Relaxed structures from a DFT study of an N vacancy near the interface of Si3N4 on the polar faces of Al0.25Ga0.75N

They can include metastable forms and reference structures, such as a clean host or a free molecule. Learned potentials proposed many of the starting structures, and made any amorphous part.

A periodic cell (Al40Ga110H42N291Si100, net moment 1 μB), relaxed in HSE06:
583
Lattice="11.0371 11.4701 0 -11.9201 11.4701 0 -0.3003 -0.2072 23.7841" pbc="T T T"
H -4.117 10.317 0.015
H 7.243 10.376 0.077
N 0.049 6.64 0.508
N -1.705 12.665 0.476
N 9.77 12.674 0.483
N -0.388 18.089 0.527
N -2.294 4.426 0.683
N -2.738 15.872 0.683
N 5.636 16.48 0.744
N 0.753 3.528 0.838
N -0.889 9.695 0.842
N -7.169 11.072 0.769
N -4.923 13.45 0.8
N 6.595 13.456 0.811
N -8.091 14.181 0.834
N 3.424 14.169 0.832
N -5.822 16.492 0.766
N 1.691 20.364 0.85
N -1.341 21.148 0.836
N -3.159 7.379 0.914
N -6.222 8.038 0.913
N 0.325 14.989 0.851
N -3.603 18.843 0.93
N 3.111 5.811 0.967
N 5.265 8.052 0.956
N 2.152 8.928 0.954
N -3.987 10.423 1.008
N 4.42 11.164 0.956
N -10.276 11.884 0.962
N 1.233 11.9 1.016
N 2.667 17.268 0.952
N 7.501 10.43 1.05
Ga -3.168 13.958 1.249
Ga 1.838 7.138 1.32
Ga -1.307 7.872 1.328
Al -2.199 10.965 1.332
Al 9.277 10.971 1.341
Ga 8.334 13.994 1.266
Ga -1.768 19.324 1.339
Al 0.421 1.686 1.363
Ga -0.501 4.907 1.391
Ga -3.644 5.584 1.43
Al 0.914 10.162 1.426
Ga -5.369 11.74 1.414
Ga -8.55 12.363 1.443
Al -0.016 13.139 1.379
Ga 5.272 14.648 1.415
Ga -6.231 14.659 1.401
Ga -0.959 16.333 1.402
Ga -4.081 17.042 1.446
Ga 1.357 18.513 1.376
Al 0.411 21.658 1.432
Ga 2.584 4.114 1.461
Al 4.767 6.282 1.466
Ga -4.475 8.634 1.541
Ga -7.567 9.325 1.497
Ga 3.863 9.333 1.514
Ga 6.17 11.781 1.545
Ga 2.947 12.364 1.52
Ga 2.157 15.554 1.458
Al 4.326 17.736 1.452
Ga 6.995 8.637 1.572
N -2.249 10.943 3.246
N 0.369 1.759 3.277
N -2.668 2.526 3.27
N -0.507 4.854 3.305
N -1.367 7.846 3.292
N 9.249 10.94 3.255
N -0.083 13.237 3.292
N -3.124 13.986 3.256
N -0.949 16.319 3.313
N -1.805 19.311 3.299
N 0.432 21.546 3.337
N 2.583 4.052 3.408
N -3.651 5.552 3.357
N -6.646 6.329 3.371
N 4.839 6.332 3.388
N 1.742 7.096 3.396
N -4.524 8.616 3.449
N -7.573 9.32 3.421
N 0.852 10.107 3.376
N -5.388 11.675 3.365
N -8.419 12.424 3.387
N 3.066 12.438 3.449
N -6.253 14.792 3.358
N 5.236 14.793 3.368
N 2.147 15.525 3.407
N -4.085 17.017 3.37
N 1.3 18.58 3.371
N 6.972 8.618 3.479
N 3.94 9.338 3.476
N 6.132 11.698 3.464
Ga -2.261 4.302 3.949
Al 3.044 5.836 3.919
Ga -0.92 9.655 3.938
Ga -10.225 11.919 3.92
Ga 1.245 11.92 3.938
Ga -4.918 13.483 3.925
Al 2.607 17.298 3.923
Ga -1.359 21.115 3.941
Ga -1.365 1.247 3.955
Ga 0.811 3.53 3.963
Ga -0.012 6.617 3.989
Ga -3.133 7.348 3.969
Al -6.253 8.08 4.011
Al 5.228 8.086 4.032
Al 2.151 8.859 3.952
Ga -4.017 10.438 3.967
Ga 7.482 10.43 4.01
Ga -7.126 11.144 4.033
Ga -1.817 12.714 3.951
Ga 6.582 13.506 3.976
Ga -8.012 14.228 3.989
Ga 3.475 14.234 4.016
Ga 0.37 14.993 3.972
Ga -2.712 15.755 3.954
Al -5.827 16.528 3.979
Al 5.656 16.531 3.976
Ga -0.467 18.077 3.997
Ga -3.577 18.809 3.988
Al 1.707 20.322 3.998
Ga 4.366 11.142 4.067
N -1.374 1.228 5.907
N 0.779 3.545 5.92
N -2.221 4.304 5.902
N -5.367 5.046 5.862
N 3.011 5.838 5.856
N -0.031 6.56 5.947
N -3.14 7.362 5.908
N -6.283 8.13 5.89
N 5.208 8.124 5.916
N -9.31 8.851 5.899
N 2.171 8.856 5.894
N -0.944 9.653 5.894
N -4.054 10.457 5.92
N -10.222 11.93 5.894
N 1.257 11.942 5.917
N -1.82 12.701 5.904
N -4.929 13.428 5.9
N 6.558 13.441 5.936
N -8.02 14.219 5.932
N 0.338 15.019 5.929
N -2.664 15.77 5.906
N -5.804 16.51 5.865
N 2.56 17.316 5.85
N -0.468 18.029 5.947
N -3.575 18.827 5.925
N -1.377 21.119 5.893
N 7.438 10.452 5.956
N -7.106 11.129 5.984
N 4.38 11.138 6.021
N 3.462 14.231 5.954
Ga -2.704 2.506 6.525
Ga 2.574 4.054 6.519
Al -0.489 4.807 6.52
Ga -3.599 5.563 6.492
Ga -6.702 6.323 6.511
Ga 4.78 6.318 6.519
Al 1.729 7.1 6.472
Ga -1.361 7.875 6.528
Ga -4.498 8.646 6.496
Ga 6.984 8.639 6.521
Al -7.581 9.366 6.518
Al 3.898 9.363 6.519
Ga 0.841 10.144 6.538
Ga -2.264 10.917 6.544
Al -5.369 11.684 6.528
Al 6.116 11.686 6.549
Ga -3.157 13.969 6.514
Ga -6.248 14.728 6.532
Ga 5.233 14.737 6.549
Ga 2.13 15.525 6.529
Al -0.935 16.273 6.527
Ga -4.042 17.027 6.504
Al 1.282 18.565 6.491
Ga -1.802 19.342 6.542
Ga 0.393 1.741 6.558
Ga -10.641 10.147 6.55
Ga 9.223 10.917 6.559
Ga -8.463 12.435 6.561
Ga 3.017 12.437 6.575
Ga -0.053 13.209 6.566
N -0.486 4.788 8.417
N -3.651 5.555 8.428
N 1.728 7.094 8.372
N -4.535 8.628 8.441
N -7.561 9.331 8.408
N 3.927 9.328 8.42
N -5.386 11.687 8.433
N -0.932 16.264 8.424
N -4.094 17.025 8.441
N 1.28 18.568 8.382
N 0.419 1.699 8.53
N -2.718 2.501 8.466
N 2.611 4.006 8.482
N -6.655 6.318 8.471
N 4.829 6.313 8.482
N -1.375 7.912 8.472
N 6.95 8.624 8.466
N -10.633 10.19 8.525
N 0.847 10.194 8.524
N -2.27 10.917 8.497
N 9.217 10.913 8.509
N 6.101 11.686 8.454
N -8.498 12.471 8.524
N 2.984 12.474 8.543
N -0.026 13.173 8.54
N -3.165 13.974 8.459
N -6.289 14.754 8.493
N 5.19 14.756 8.505
N 2.167 15.48 8.489
N -1.816 19.381 8.485
Ga -2.279 4.312 9.021
Al -5.372 5.037 9.041
Ga -0.037 6.604 9.01
Ga -3.166 7.362 9.005
Al -6.258 8.095 9.015
Al 5.224 8.087 9.031
Ga -2.725 15.782 9.031
Ga -0.483 18.074 9.031
Ga -3.607 18.828 9.028
Ga -1.387 1.234 9.112
Ga 0.845 3.515 9.125
Ga 3.021 5.815 9.082
Ga -9.326 8.858 9.108
Ga 2.155 8.855 9.096
Ga -4.054 10.41 9.076
Ga 7.431 10.406 9.092
Ga -7.17 11.135 9.056
Ga 4.313 11.131 9.065
Ga -1.836 12.707 9.108
Ga -4.943 13.468 9.088
Ga 6.54 13.468 9.098
Al -8.024 14.229 9.098
Al 3.454 14.231 9.105
Ga 0.396 14.988 9.129
Al -5.815 16.502 9.055
Ga 2.575 17.289 9.082
Ga -0.918 9.694 9.18
Al -10.202 11.923 9.166
Al 1.277 11.924 9.171
Ga -1.359 21.161 9.198
N -2.291 4.309 10.943
N -5.357 5.005 10.931
N -0.026 6.639 10.936
N -3.145 7.382 10.913
N -6.278 8.095 10.902
N 5.212 8.082 10.924
N -3.583 18.851 10.94
N 2.961 5.839 11.033
N -4.056 10.411 11.04
N -7.222 11.048 10.998
N 4.265 11.045 11.016
N -8.023 14.234 10.999
N 3.455 14.24 11.009
N -2.735 15.786 10.957
N -5.797 16.469 10.951
N 2.512 17.317 11.027
N -0.471 18.114 10.958
N -1.414 1.289 11.056
N 0.815 3.493 11.123
N -9.311 8.807 11.079
N 2.175 8.801 11.066
N 7.43 10.407 11.058
N -10.236 11.92 11.092
N 1.252 11.928 11.11
N -1.859 12.767 11.053
N -4.891 13.447 11.06
N 6.588 13.445 11.073
N 0.366 14.971 11.125
N -0.925 9.756 11.204
N -1.368 21.221 11.222
Ga -0.517 4.861 11.507
Ga -6.703 6.283 11.522
Ga -4.505 8.596 11.547
Ga -0.964 16.337 11.526
Al 0.35 1.706 11.644
Al -2.696 2.575 11.565
Ga -3.623 5.619 11.561
Ga 4.776 6.27 11.559
Ga -1.388 7.9 11.585
Ga 6.978 8.595 11.577
Al -7.563 9.269 11.593
Al 3.919 9.257 11.596
Ga -5.463 11.635 11.585
Ga 6.026 11.627 11.603
Al -0.097 13.183 11.643
Al -3.146 14.051 11.572
Ga -6.258 14.697 11.626
Ga 5.226 14.71 11.618
Ga -4.069 17.091 11.59
Ga -1.832 19.37 11.62
Al 1.661 7.068 11.656
Ga -2.356 11.025 11.744
Ga -8.447 12.438 11.697
Ga 3.046 12.441 11.692
Al 1.217 18.543 11.676
Ga 2.597 4.057 11.773
Ga 9.127 11.023 11.756
Ga 2.144 15.535 11.762
Ga -10.544 10.118 11.868
Ga 0.941 10.109 11.852
H 0.233 1.494 13.222
H -0.229 13.005 13.222
H -8.202 12.596 13.286
H 3.402 12.634 13.301
N -2.536 2.936 13.369
N -0.699 5.186 13.43
N -6.493 6.125 13.413
N -4.524 8.273 13.432
N -5.849 11.48 13.416
N 5.644 11.453 13.441
N -3.016 14.426 13.378
N -3.424 5.753 13.475
N 5.003 6.102 13.462
N 1.372 7.144 13.526
N -1.512 7.798 13.476
N 6.966 8.299 13.477
N -1.146 16.67 13.456
N -3.862 17.251 13.511
N -1.95 19.288 13.52
N -7.449 8.695 13.551
N 4.045 8.674 13.55
N 2.468 15.769 13.641
N 0.928 18.621 13.552
N 2.937 4.274 13.652
N -6.367 14.603 13.728
N 5.108 14.634 13.72
N -9.933 9.828 13.825
N 1.584 9.819 13.79
N -2.93 11.476 13.793
N 8.552 11.469 13.83
H -0.036 4.521 13.855
Si -2.341 4.558 13.907
H -7.245 9.629 13.94
H 4.241 9.611 13.935
H -5.396 14.849 13.947
H 6.073 14.893 13.947
Si -2.792 16.039 13.932
H -0.48 16.006 13.874
Si -3.113 7.396 13.979
Si -6.017 7.625 14.021
Si 5.476 7.614 14.047
Si -3.546 18.889 14.033
Si -0.235 6.823 14.083
Si -0.678 18.306 14.121
Si -7.384 16.117 14.211
Si 4.066 16.161 14.164
H 0.433 2.633 14.287
Si 2.371 8.321 14.296
H -2.183 10.989 14.341
H -0.007 14.136 14.281
Si 1.916 19.814 14.315
H 9.297 10.982 14.378
Si -6.346 12.811 14.438
Si 5.113 12.817 14.4
Si -4.549 11.188 14.479
Si 6.932 11.203 14.528
Si -3.114 13.195 14.548
Si 8.383 13.194 14.55
N 0.534 3.376 14.989
N 0.102 14.857 15.005
Si 2.155 3.895 15.113
Si -10.615 10.593 15.12
Si 0.888 10.595 15.07
N -4.689 12.853 15.14
N 6.789 12.883 15.13
Si 1.717 15.382 15.115
N 1.078 12.272 15.33
N -10.428 12.263 15.396
N -0.815 10.656 15.467
N -1.28 22.111 15.543
N -2.298 4.304 15.574
N -2.73 15.788 15.599
N -5.825 7.65 15.734
N -3.058 7.825 15.681
N -1.844 13.309 15.729
N -8.575 14.203 15.702
N 2.929 14.216 15.668
N -1.409 1.827 15.769
N -0.411 6.756 15.824
N 5.678 7.686 15.76
N -4.919 10.169 15.774
N -7.294 11.931 15.758
N 4.201 11.976 15.779
N -3.486 19.338 15.753
N 6.581 10.255 15.9
N -7.24 16.299 15.943
N 4.196 16.374 15.885
N -0.847 18.244 15.876
Si -0.883 3.447 16.002
N 2.792 7.989 15.987
Si -1.322 14.919 16.013
N 2.332 19.497 16.009
Si -0.131 0.796 16.148
Si -0.559 12.276 16.074
Si -8.923 12.645 16.143
Si 2.562 12.655 16.095
H -2.454 5.094 16.184
N 1.924 5.233 16.245
H -2.88 16.578 16.208
Si -4.473 8.576 16.27
Si 7.007 8.625 16.324
N 1.488 16.682 16.299
H 6.15 13.691 16.646
Si -1.696 7.562 16.685
Si -7.135 7.915 16.736
Si 4.352 7.916 16.749
N 1.255 9.99 16.694
Si 4.14 14.871 16.703
N -10.236 10.003 16.757
Si -6.246 10.854 16.758
Si 5.16 10.877 16.807
Si -7.411 14.808 16.835
Si -2.131 19.035 16.766
H -5.536 13.517 16.926
Si 3.416 5.389 17.048
Si 0.456 5.723 16.976
Si 0.027 17.198 17.014
Si -0.389 10.196 17.096
Si 2.983 16.842 17.078
Si -0.847 21.656 17.161
N 4.175 9.565 17.345
N 5.486 14.084 17.335
N -0.439 4.192 17.445
Si 2.45 9.099 17.404
Si -8.999 9.151 17.442
N -7.269 9.561 17.367
N -0.864 15.654 17.464
H -4.677 6.052 17.647
N -6.261 13.826 17.579
N -1.243 8.909 17.677
N 2.132 12.767 17.741
H -5.098 17.509 17.713
N -0.593 11.792 17.785
N -9.354 12.82 17.789
N -1.669 20.378 17.802
N -0.195 0.295 17.874
N -2.079 6.435 17.901
N 4.068 6.679 17.96
N -4.433 8.756 17.989
N -5.136 11.58 18.008
N 3.165 15.4 18.043
N -2.507 17.865 17.956
N 3.603 18.154 17.957
N 3.475 4.001 18.058
N 6.984 8.813 18.052
H 1.431 12.115 18.068
H -9.916 12.088 18.192
N 6.076 11.628 18.253
N 0.567 6.699 18.397
H -3.118 13.568 18.448
H 8.355 13.621 18.378
N 0.161 18.201 18.438
Si -3.548 6.022 18.591
Si -4.16 10.363 18.701
Si -3.971 17.412 18.659
Si 7.22 10.403 18.822
Si 5.537 13.203 18.799
Si 2.386 14.083 18.763
Si -9.263 14.193 18.797
Si -1.431 3.894 18.891
Si -1.849 15.318 18.907
N -1.858 2.211 18.968
Si -6.058 12.732 19
N -2.247 13.641 18.967
N 2.07 8.727 19.081
N -3.11 4.483 19.18
Si -0.929 6.51 19.214
N -9.395 8.839 19.185
Si -1.53 12.108 19.247
N -3.549 15.858 19.217
Si -1.329 17.93 19.243
N -2.555 10.678 19.276
Si 9.872 12.153 19.286
Si -1.441 9.291 19.354
N 8.875 10.682 19.36
Si -1.867 20.75 19.493
Si -5.002 8.123 19.557
Si 6.511 8.05 19.577
Si 4.253 6.173 19.669
Si 1.571 7.212 19.731
N 3.824 13.416 19.673
Si 3.826 17.754 19.679
N 1.282 3.013 19.823
N -6.981 11.386 19.802
Si 1.155 18.73 19.782
N -0.565 4.966 19.919
N 1.164 14.48 19.919
N -0.915 16.374 19.921
N -0.057 9.99 20.039
N -8.113 13.743 19.97
N -6.492 16.315 20.019
N 4.963 16.356 20.036
N 2.537 5.809 20.098
N -4.015 6.836 20.072
N -1.633 7.797 20.116
N -6.602 7.917 20.125
N 2.132 17.329 20.116
N -4.39 18.292 20.102
N 4.926 7.765 20.225
N -4.868 9.752 20.152
N 3.737 10.441 20.23
N -5.524 13.903 20.23
N 6.115 14.061 20.169
N -2.006 19.206 20.168
Si -4.344 4.215 20.31
N 6.588 9.688 20.261
Si 1.729 10.027 20.261
Si -4.808 15.467 20.304
Si -9.798 10.054 20.425
N -9.82 11.778 20.361
N 1.704 11.816 20.362
N -0.519 21.359 20.43
Si 1.101 4.639 20.463
Si 0.783 16.106 20.478
Si -6.721 9.74 20.647
Si -7.021 14.79 20.625
Si 4.543 14.756 20.581
Si 3.355 11.992 20.66
Si -8.183 12.182 20.655
Si 4.897 9.426 20.835
H -0.389 10.639 20.755
Si 1.097 1.594 20.907
Si 0.712 13.038 20.943
H -0.865 22.175 20.947
N -0.531 0.934 20.998
N -0.922 12.421 20.982
N 0.634 7.31 21.297
Si -2.804 7.375 21.294
H 0.163 8.21 21.273
Si -3.189 18.789 21.326
H -0.302 19.656 21.348
N 0.262 18.808 21.394
N -8.367 9.882 21.517
H 1.851 9.478 21.624
Si 7.312 10.034 21.843
Si -4.238 10.086 21.753
N -3.537 11.729 22.015
N -4.563 15.756 22.035
N -4.152 4.385 22.051
N 7.92 11.7 22.081
N 0.753 4.822 22.171
N -1.947 6.035 22.188
N -3.324 8.723 22.155
N 8.258 8.693 22.178
N -5.968 10.149 22.24
N 4.053 14.997 22.197
N 0.377 16.265 22.184
N -2.346 17.451 22.199
H -4.34 12.292 22.315
N 3.699 12.327 22.304
N -7.881 12.399 22.328
N -7.41 15.088 22.272
Si -1.678 1.252 22.404
N 1.646 2.289 22.394
N -1.393 3.033 22.39
H -6.17 6.078 22.373
H 5.481 6.108 22.377
N 5.542 10 22.387
Si -2.093 12.707 22.377
N 1.233 13.706 22.447
N -1.792 14.489 22.395
Si -0.176 6.245 22.475
H 7.137 12.212 22.503
Si -0.58 17.671 22.497
Si -2.526 4.422 22.701
Si -2.951 15.841 22.697
Si -7.444 10.821 22.806
Si -6.152 16.195 22.8
Si 5.273 16.191 22.779
Si 0.356 3.351 22.902
Si 2.983 13.787 22.914
Si -8.515 13.872 22.902
Si -0.053 14.795 22.916
Si 4.115 10.785 23.027
H -1.189 9.481 23.605
H 1.458 20.15 23.614
H -1.685 20.926 23.599
H -3.51 7.341 23.69
H -6.494 7.888 23.679
H 4.976 7.908 23.723
H -3.964 18.801 23.707
